Relaxed surfaces of CoMnN2 (R3m)

Miller indices refer to the conventional cell with roughly a = 3.0 Å, c = 14.6 Å. A slab's termination, or an adsorbate's site, needn't be the most stable one. Unless it was free, the lattice is the bulk crystal's, which may come from another functional.

A (11-20) slab (6 Co, 6 Mn and 12 N atoms, net moment 1.6 μB), relaxed in RPBE:
24
Lattice="5.2329 0 0 -1.7688 4.9638 0 0 0 21.886" pbc="T T F"
N 0.108 1.831 7.011
N 1.684 4.347 7.156
Co 5.065 0.109 7.442
Mn 1.562 2.6 7.465
Co -0.82 2.399 8.544
N 2.626 1.8 8.742
N -0.868 4.25 8.663
Mn 0.821 4.889 8.677
Co 0.014 0.045 10.129
N -0.053 1.898 10.192
Mn 1.623 2.442 10.183
N 1.696 4.29 10.227
N 2.581 1.808 11.659
N -0.937 4.38 11.694
Mn 0.738 4.923 11.703
Co -0.871 2.527 11.757
N 1.742 4.281 13.144
N 0.017 1.768 13.222
Mn 1.705 2.407 13.209
Co -1.704 4.881 13.342
Mn 2.446 0.118 14.421
Co 4.18 2.591 14.444
N 2.569 1.865 14.729
N -0.776 4.313 14.875

A (11-20) slab with O added as an adsorbate (12 Co, 12 Mn, 24 N and 1 O atoms, net moment 1.4 μB), relaxed in RPBE with the first 24 atoms held:
49
Lattice="3.464 4.9638 0 -7.0017 4.9638 0 0 0 21.886" pbc="T T F"
N 0.108 1.831 5.761
N -1.661 6.795 5.761
N -3.549 4.347 5.906
N 1.684 4.347 5.906
Mn 1.562 2.6 6.215
Co -1.937 5.073 6.192
Co 3.296 5.073 6.192
Mn -0.207 7.564 6.215
Co -0.82 2.399 7.294
Co -2.589 7.362 7.294
N -0.868 4.25 7.413
Mn -4.412 4.889 7.427
Mn 0.821 4.889 7.427
N -2.636 9.213 7.413
N -4.375 6.763 7.492
N 0.857 6.763 7.492
Co 0.014 0.045 8.879
N -0.053 1.898 8.942
Mn 1.623 2.442 8.933
Co -1.755 5.009 8.879
N -1.822 6.862 8.942
Mn -0.146 7.405 8.933
N -3.537 4.29 8.977
N 1.696 4.29 8.977
N -0.883 4.362 10.418
Mn -4.489 4.947 10.438
N 0.84 6.748 10.392
N -4.434 6.796 10.417
N -2.693 9.314 10.415
Co -0.841 2.506 10.532
Mn 0.793 4.896 10.482
Co -2.628 7.46 10.524
N -3.505 4.268 11.868
Mn -0.006 7.395 11.906
N 0.022 1.742 12
Mn 1.702 2.438 11.968
N 1.69 4.325 12.02
Co -1.729 4.957 11.986
N -1.684 6.805 11.997
Co -3.463 9.806 12.041
Co -1.022 2.668 13.168
Mn -4.547 5.082 13.157
Co -2.832 7.553 13.194
N 0.869 6.734 13.312
N -0.885 4.419 13.519
N -4.437 6.816 13.469
N -5.999 4.306 13.582
Mn 0.776 4.955 13.581
O 1.477 4.551 14.949

A (11-20) slab (12 Co, 12 Mn and 24 N atoms, net moment 2.9 μB), relaxed in RPBE with the first 24 atoms held:
48
Lattice="3.464 4.9638 0 -7.0017 4.9638 0 0 0 21.886" pbc="T T F"
N 0.108 1.831 5.761
N -1.661 6.795 5.761
N -3.549 4.347 5.906
N 1.684 4.347 5.906
Mn 1.562 2.6 6.215
Co -1.937 5.073 6.192
Co 3.296 5.073 6.192
Mn -0.207 7.564 6.215
Co -0.82 2.399 7.294
Co -2.589 7.362 7.294
N -0.868 4.25 7.413
Mn -4.412 4.889 7.427
Mn 0.821 4.889 7.427
N -2.636 9.213 7.413
N -4.375 6.763 7.492
N 0.857 6.763 7.492
Co 0.014 0.045 8.879
N -0.053 1.898 8.942
Mn 1.623 2.442 8.933
Co -1.755 5.009 8.879
N -1.822 6.862 8.942
Mn -0.146 7.405 8.933
N -3.537 4.29 8.977
N 1.696 4.29 8.977
N -6.167 4.38 10.444
N -0.936 4.382 10.444
N -4.422 6.773 10.409
N 0.812 6.773 10.41
Co -0.872 2.531 10.506
Mn -4.493 4.925 10.453
Mn 0.739 4.925 10.452
Co -2.64 7.491 10.508
N -3.493 4.285 11.895
N 1.741 4.284 11.895
N 0.015 1.767 11.969
N -1.751 6.736 11.976
Mn -5.298 7.373 11.96
Mn -0.061 7.373 11.96
Co -1.705 4.885 12.091
Co -3.472 9.844 12.092
Co -1.049 2.595 13.194
Mn -4.556 5.085 13.174
Mn 0.677 5.086 13.171
Co -2.824 7.558 13.197
N -4.435 6.831 13.482
N 0.804 6.832 13.48
N -6.01 4.317 13.626
N -0.776 4.319 13.625
